Relaxed surfaces of EuZn2Ba2 (I4/mmm)

Miller indices refer to the conventional cell with roughly a = 4.0 Å, c = 22.7 Å. A slab's termination, or an adsorbate's site, needn't be the most stable one. Unless it was free, the lattice is the bulk crystal's, which may come from another functional.

A (001) slab (4 Ba, 2 Eu and 4 Zn atoms), relaxed in RPBE:
10
Lattice="5.6407 0 0 0 5.6354 0 0 0 23.3664" pbc="T T F"
Ba 0 0 7.847
Ba 2.82 2.818 7.847
Zn 2.82 0 9.879
Zn 0 2.818 9.879
Eu 0 0 11.683
Eu 2.82 2.818 11.683
Zn 2.82 0 13.487
Zn 0 2.818 13.487
Ba 0 0 15.519
Ba 2.82 2.818 15.519

A (001) slab with N added as an adsorbate (4 Ba, 2 Eu, 1 N and 4 Zn atoms, net moment 0.2 μB), relaxed in RPBE with the first 6 atoms held:
11
Lattice="0 5.6354 0 -5.6407 0 0 0 0 23.3664" pbc="T T F"
Ba 0 0 6.597
Ba -2.82 2.818 6.597
Zn -2.82 0 8.629
Zn 0 2.818 8.629
Eu 0 0 10.433
Eu -2.82 2.818 10.433
Zn -5.636 2.815 12.202
Zn -2.823 5.633 12.375
N -2.76 5.594 14.311
Ba -2.83 2.822 14.517
Ba -0.023 5.633 14.52
